Relaxed point defects in HfNb3C4 (Pm-3m)

Each is one defect in a periodic cell, named by the atoms that it adds and removes. Nearby atoms may have rearranged, and its site needn't be the most stable one. Unless it was free, the lattice is the bulk crystal's, which may come from another functional.

O in place of one C atom (C35Hf9Nb27O), relaxed in r2SCAN:
72
Lattice="0 -4.5175 -9.035 -9.035 0 4.5175 -4.5175 9.035 0" pbc="T T T"
Nb -4.554 -2.271 -6.759
C -2.258 -2.266 -6.777
C -4.518 0 -6.776
C -6.777 2.266 -6.775
Nb -4.481 2.271 -6.793
Nb -6.776 4.518 -6.776
C -4.505 4.515 -6.777
Nb -2.255 -0.023 -6.744
C -9.02 -2.262 -4.517
C -4.533 -2.259 -4.512
Nb -2.257 -2.241 -4.54
Nb -6.774 -2.092 -4.527
Hf -9.035 0 -4.518
C -6.774 0 -4.515
Hf -4.507 0.008 -4.516
C -2.258 -0.002 -4.511
Nb -11.296 2.092 -4.508
Nb -6.775 2.221 -4.537
Nb -2.259 2.225 -4.516
C -9.05 2.262 -4.518
C -4.523 2.257 -4.509
O -11.294 4.518 -4.518
Hf -9.03 4.519 -4.519
C -6.802 4.519 -4.516
Hf -4.551 4.516 -4.511
C -4.525 6.773 -4.515
Nb -8.997 -2.277 -2.273
C -6.775 -2.271 -2.277
Nb -4.546 -2.272 -2.275
C -9.032 0.002 -2.256
C -4.509 0.008 -2.255
Nb -2.256 -0.011 -2.256
C -11.294 2.272 -2.272
Nb -9.061 2.274 -2.277
C -6.779 2.261 -2.259
Nb -4.518 2.259 -2.259
C -2.256 2.257 -2.259
C -9.051 4.515 -2.264
Nb -6.779 4.528 -2.261
C -4.526 4.51 -2.262
C -6.776 6.776 -2.259
Nb -6.777 0.01 -2.198
Nb -4.489 6.789 -2.242
Nb -11.295 4.524 -2.098
Hf -9.048 -0.003 -0.007
C -6.772 0.005 0.003
Hf -4.484 0.001 -0.006
C -2.233 -0.001 -0.002
Hf -0.005 -0.001 0.002
C -9.035 2.259 0
Nb -6.777 2.293 -0.002
C -4.512 2.261 -0.009
Nb -2.26 2.297 0.02
C -11.298 4.512 -0.003
Hf -9.022 4.52 0.007
C -6.777 4.52 -0.006
Hf -4.528 4.51 -0.001
C -2.261 4.517 -0.002
Nb -11.294 6.776 0
C -9.028 6.779 -0.003
Nb -6.778 6.759 0.023
C -4.502 6.776 -0.006
Nb -6.775 -0.006 2.098
Nb -11.293 4.507 2.198
Nb -6.78 4.541 2.226
C -9.019 0.003 2.264
C -4.53 0.003 2.259
Nb -9.009 2.243 2.277
C -6.777 2.246 2.272
C -9.038 4.515 2.256
C -11.295 6.788 2.277
Nb -9.073 6.794 2.273

Cl in place of one C atom (C35ClHf9Nb27), relaxed in r2SCAN:
72
Lattice="0 -4.5175 -9.035 -9.035 0 4.5175 -4.5175 9.035 0" pbc="T T T"
Nb -4.456 -2.272 -6.801
C -2.322 -2.267 -6.789
C -4.528 -0.001 -6.779
Nb -2.284 0.061 -6.763
Nb -4.56 2.232 -6.765
C -6.77 2.252 -6.783
Nb -6.817 4.467 -6.757
C -4.499 4.531 -6.773
Nb -6.789 -2.268 -4.816
Nb -11.281 2.234 -4.579
Nb -6.795 2.3 -4.568
C -9.022 -2.262 -4.499
C -4.546 -2.256 -4.501
Nb -2.259 -2.259 -4.518
Hf -9.026 -0.02 -4.505
C -6.78 -0.018 -4.504
Hf -4.538 -0.013 -4.509
C -2.26 -0.013 -4.518
Nb -2.24 2.218 -4.467
C -9.035 2.258 -4.504
C -4.518 2.259 -4.518
Hf -13.54 4.526 -4.497
C -11.297 4.534 -4.489
Hf -9.054 4.537 -4.498
C -6.775 4.531 -4.517
Hf -4.497 4.53 -4.526
Cl -6.776 -2.259 -2.259
C -9.018 -0.028 -2.262
C -4.536 -0.013 -2.262
Nb -2.218 0.051 -2.278
Nb -6.786 0.298 -2.272
C -11.306 2.196 -2.25
Nb -9.035 2.259 -2.259
C -6.764 2.322 -2.267
Nb -4.475 2.285 -2.27
C -2.265 2.265 -2.252
C -9.052 4.546 -2.256
Nb -6.751 4.456 -2.272
C -4.507 4.518 -2.256
Nb -8.737 6.789 -2.268
Nb -9.333 -2.272 -2.249
Nb -11.284 4.219 -2.246
C -6.713 6.785 -2.246
Nb -4.579 6.789 -2.234
Hf -9.016 -0.019 -0.019
C -6.773 -0.017 -0.028
Hf -4.53 -0.009 -0.02
C -2.259 0 0
Nb -2.285 2.247 -0.042
C -9.035 2.26 -0.013
C -4.518 2.262 -0.01
C -11.29 4.536 -0.013
Hf -9.044 4.538 -0.013
C -6.773 4.528 -0.001
Hf -4.518 4.518 0
C -2.262 4.507 0.001
C -13.524 6.773 -0.017
C -9.049 6.78 -0.018
Nb -6.75 6.788 0.042
C -4.517 6.773 0.01
Nb -6.789 2.284 0.061
Nb -11.281 6.786 0.298
Nb -9.086 2.24 2.218
C -6.785 2.271 2.196
Nb -6.788 4.56 2.232
C -9.022 0 2.26
Nb -6.776 0 2.259
C -4.531 0 2.258
Nb -11.282 4.475 2.285
C -9.035 4.518 2.259
C -11.285 6.764 2.322
Nb -8.984 6.795 2.3

S in place of one C atom (C35Hf9Nb27S), relaxed in r2SCAN:
72
Lattice="0 -4.5175 -9.035 -9.035 0 4.5175 -4.5175 9.035 0" pbc="T T T"
Nb -4.458 -2.272 -6.787
C -2.309 -2.264 -6.788
C -4.526 0 -6.779
Nb -2.27 0.059 -6.763
Nb -4.548 2.244 -6.763
C -6.768 2.251 -6.784
Nb -6.804 4.476 -6.761
C -4.511 4.518 -6.773
Nb -6.789 -2.272 -4.75
Nb -11.281 2.248 -4.577
Nb -6.791 2.286 -4.559
C -9.034 -2.262 -4.511
C -4.53 -2.257 -4.515
Nb -2.259 -2.259 -4.518
Hf -9.033 -0.012 -4.512
C -6.78 -0.007 -4.517
Hf -4.53 -0.006 -4.516
C -2.26 -0.009 -4.518
Nb -2.244 2.231 -4.476
C -9.035 2.258 -4.509
C -4.518 2.259 -4.518
Hf -13.547 4.519 -4.505
C -11.296 4.52 -4.505
Hf -9.045 4.527 -4.508
C -6.775 4.526 -4.517
Hf -4.505 4.523 -4.519
S -6.776 -2.259 -2.259
C -9.033 -0.013 -2.261
C -4.524 -0.001 -2.262
Nb -2.231 0.041 -2.274
Nb -6.789 0.232 -2.271
C -11.305 2.208 -2.254
Nb -9.035 2.259 -2.259
C -6.765 2.309 -2.264
Nb -4.487 2.273 -2.273
C -2.267 2.267 -2.251
C -9.037 4.53 -2.257
Nb -6.765 4.458 -2.272
C -4.509 4.518 -2.256
Nb -8.803 6.789 -2.272
Nb -9.267 -2.271 -2.246
Nb -11.281 4.285 -2.246
C -6.726 6.781 -2.248
Nb -4.577 6.789 -2.248
Hf -9.025 -0.01 -0.01
C -6.774 -0.002 -0.013
Hf -4.523 -0.002 -0.012
C -2.259 0 0
Nb -2.273 2.245 -0.03
C -9.035 2.26 -0.009
C -4.518 2.262 -0.008
C -11.291 4.524 -0.001
Hf -9.037 4.53 -0.006
C -6.773 4.526 0
Hf -4.518 4.518 0
C -2.262 4.509 0
C -13.54 6.774 -0.002
C -9.036 6.78 -0.007
Nb -6.762 6.79 0.03
C -4.517 6.773 0.008
Nb -6.789 2.27 0.059
Nb -11.281 6.789 0.232
Nb -9.076 2.244 2.231
C -6.781 2.27 2.208
Nb -6.79 4.548 2.244
C -9.027 0 2.26
Nb -6.776 0 2.259
C -4.526 0 2.258
Nb -11.28 4.487 2.273
C -9.035 4.518 2.259
C -11.289 6.765 2.309
Nb -8.994 6.791 2.286

F in place of one C atom (C35FHf9Nb27), relaxed in r2SCAN:
72
Lattice="0 -4.5175 -9.035 -9.035 0 4.5175 -4.5175 9.035 0" pbc="T T T"
C -4.519 -4.512 -6.775
Nb -4.443 -2.267 -6.787
C -2.262 -2.253 -6.784
C -4.514 0.007 -6.776
Nb -2.267 0.073 -6.765
Nb -4.554 2.246 -6.765
C -6.767 2.256 -6.78
Nb -6.8 4.474 -6.757
C -4.49 4.54 -6.774
Nb -6.779 -2.262 -4.746
Nb -11.281 2.249 -4.587
Nb -6.791 2.287 -4.56
C -9.01 -2.258 -4.492
C -4.54 -2.254 -4.493
Nb -2.255 -2.257 -4.515
Hf -9.021 -0.015 -4.503
C -6.774 -0.022 -4.495
Hf -4.531 -0.012 -4.506
C -2.256 -0.003 -4.52
Nb -2.237 2.234 -4.472
C -9.036 2.26 -4.512
C -4.514 2.26 -4.517
Hf -13.535 4.53 -4.499
C -11.293 4.543 -4.49
Hf -9.05 4.538 -4.498
C -6.772 4.524 -4.513
Hf -4.496 4.533 -4.526
Nb -9.262 -2.263 -2.252
F -6.773 -2.257 -2.258
C -9.008 -0.024 -2.26
C -4.537 -0.019 -2.258
Nb -2.229 0.045 -2.276
Nb -6.778 0.232 -2.264
C -11.3 2.254 -2.262
Nb -9.032 2.26 -2.257
C -6.763 2.268 -2.253
Nb -4.473 2.274 -2.268
C -2.26 2.266 -2.253
Nb -11.285 4.289 -2.252
Nb -6.761 4.449 -2.267
C -9.055 4.547 -2.255
C -4.513 4.514 -2.256
Nb -8.802 6.784 -2.264
C -6.766 6.774 -2.248
Nb -4.586 6.788 -2.246
C -9.004 -2.26 -0.023
Hf -9.013 -0.016 -0.017
C -6.77 -0.022 -0.026
Hf -4.527 -0.008 -0.016
C -2.256 0.002 0.001
C -9.028 2.261 -0.003
C -4.508 2.262 0.002
Nb -2.269 2.25 -0.039
C -11.289 4.544 -0.019
Hf -9.041 4.537 -0.012
C -6.771 4.52 0.007
Hf -4.514 4.519 0.002
C -9.052 6.779 -0.022
Nb -6.759 6.788 0.039
C -4.519 6.776 0.002
Nb -6.783 2.273 0.072
Nb -11.285 6.784 0.231
Nb -9.077 2.243 2.233
Nb -6.783 4.56 2.247
C -9.027 -0.002 2.26
Nb -6.773 0.001 2.26
C -6.769 2.27 2.253
Nb -11.28 4.481 2.274
C -9.032 4.52 2.26
C -11.294 6.769 2.266
Nb -8.987 6.797 2.287
C -11.292 4.519 4.513

B in place of one C atom (BC35Hf9Nb27), relaxed in r2SCAN:
72
Lattice="0 -4.5175 -9.035 -9.035 0 4.5175 -4.5175 9.035 0" pbc="T T T"
Nb -4.529 -2.254 -6.778
C -2.263 -2.259 -6.773
Nb -6.769 0.001 -6.776
C -4.513 0.004 -6.774
Nb -2.258 -0.013 -6.778
C -6.776 2.263 -6.772
Nb -4.514 2.259 -6.779
C -9.029 4.518 -6.775
Nb -6.77 4.526 -6.78
C -4.522 4.512 -6.775
Hf -9.03 -4.514 -4.515
C -9.039 -2.256 -4.524
Nb -6.772 -2.254 -4.529
C -4.508 -2.257 -4.523
Nb -2.254 -2.257 -4.516
C -0.003 -2.256 -4.51
C -11.289 0.002 -4.518
Hf -9.03 0.001 -4.514
C -6.772 0.01 -4.523
Hf -4.515 0 -4.514
C -2.256 0.005 -4.515
Nb -11.293 2.257 -4.502
C -9.031 2.26 -4.519
Nb -6.767 2.259 -4.51
C -4.514 2.261 -4.516
C -11.29 4.513 -4.522
Hf -9.033 4.521 -4.515
C -6.772 4.517 -4.517
Hf -4.513 4.521 -4.518
Nb -9.044 -2.255 -2.261
B -6.773 -2.257 -2.257
C -9.038 0.008 -2.257
Nb -6.77 0.015 -2.257
C -4.506 0.009 -2.257
Nb -2.257 -0.004 -2.252
C -11.288 2.253 -2.255
Nb -9.031 2.261 -2.258
C -6.775 2.268 -2.259
Nb -4.515 2.263 -2.253
C -2.253 2.258 -2.26
Nb -11.295 4.506 -2.259
C -9.025 4.513 -2.258
Nb -6.768 4.534 -2.255
C -4.514 4.518 -2.259
Nb -9.019 6.777 -2.255
C -6.766 6.78 -2.259
Nb -4.5 6.775 -2.253
Hf -9.03 0.001 0
C -6.773 0.009 0.007
Hf -4.516 0 0
C -2.255 0.002 0.001
Nb -11.295 2.263 -0.005
C -9.033 2.261 0.004
Nb -6.77 2.265 -0.013
C -4.512 2.26 0.002
Nb -2.257 2.264 0.001
C -11.29 4.512 0.008
Hf -9.034 4.521 -0.001
C -6.774 4.519 0.003
Hf -4.514 4.519 0.002
Nb -11.292 6.775 0.014
C -9.024 6.778 0.009
Nb -6.77 6.774 0
C -4.516 6.779 0.001
C -9.035 0.003 2.26
Nb -6.774 0.002 2.26
Nb -9.025 2.266 2.262
C -6.775 2.259 2.252
Nb -11.295 4.52 2.263
C -9.032 4.52 2.26
C -11.288 6.78 2.267
Nb -9.037 6.773 2.258

N in place of one C atom (C35Hf9NNb27), relaxed in r2SCAN:
72
Lattice="0 -4.5175 -9.035 -9.035 0 4.5175 -4.5175 9.035 0" pbc="T T T"
Nb -4.53 -2.259 -6.771
C -2.258 -2.265 -6.777
C -4.518 0 -6.776
Nb -2.258 -0.009 -6.758
C -6.777 2.265 -6.775
Nb -4.505 2.259 -6.781
Nb -6.776 4.518 -6.776
C -4.512 4.516 -6.777
C -9.027 -2.259 -4.518
C -4.527 -2.26 -4.512
Nb -2.261 -2.251 -4.538
Nb -6.775 -2.174 -4.527
Hf -9.035 0 -4.518
C -6.776 -0.004 -4.515
Hf -4.515 0.004 -4.515
C -2.259 0 -4.513
Nb -11.295 2.174 -4.508
Nb -6.779 2.233 -4.534
Nb -2.26 2.242 -4.526
C -9.043 2.259 -4.517
C -4.521 2.257 -4.511
Hf -13.518 4.518 -4.516
N -11.294 4.518 -4.518
Hf -9.07 4.517 -4.519
C -6.793 4.517 -4.516
Hf -4.533 4.515 -4.516
C -4.522 6.774 -4.515
Nb -9.022 -2.263 -2.259
C -6.776 -2.266 -2.269
Nb -4.526 -2.262 -2.261
C -9.033 0.003 -2.256
C -4.512 0.006 -2.255
Nb -2.255 -0.014 -2.254
C -11.294 2.267 -2.268
Nb -9.041 2.261 -2.262
C -6.778 2.262 -2.261
Nb -4.518 2.259 -2.259
C -2.257 2.256 -2.257
C -9.043 4.515 -2.263
Nb -6.78 4.531 -2.264
C -4.523 4.512 -2.263
C -6.776 6.776 -2.259
Nb -4.509 6.779 -2.257
Nb -6.776 -0.006 -2.219
Nb -11.294 4.528 -2.18
Hf -9.04 -0.001 -0.001
C -6.774 0.003 0.006
Hf -4.502 0.002 -0.002
C -2.242 0 -0.001
C -9.035 2.259 0
Nb -6.775 2.275 0.009
C -4.514 2.261 -0.007
Nb -2.256 2.285 0.016
C -11.296 4.514 -0.006
Hf -9.03 4.519 0.001
C -6.776 4.518 -0.005
Hf -4.52 4.514 -0.003
Nb -11.294 6.776 0
C -9.03 6.778 -0.003
Nb -6.774 6.768 0.02
C -4.508 6.777 -0.005
Nb -6.776 -0.011 2.18
Nb -11.294 4.523 2.219
Nb -6.777 4.527 2.241
C -9.027 0.003 2.263
C -4.523 0.002 2.26
Nb -9.029 2.257 2.262
C -6.776 2.25 2.268
C -9.037 4.515 2.256
C -11.294 6.783 2.269
Nb -9.048 6.78 2.259
C -11.294 4.522 4.515
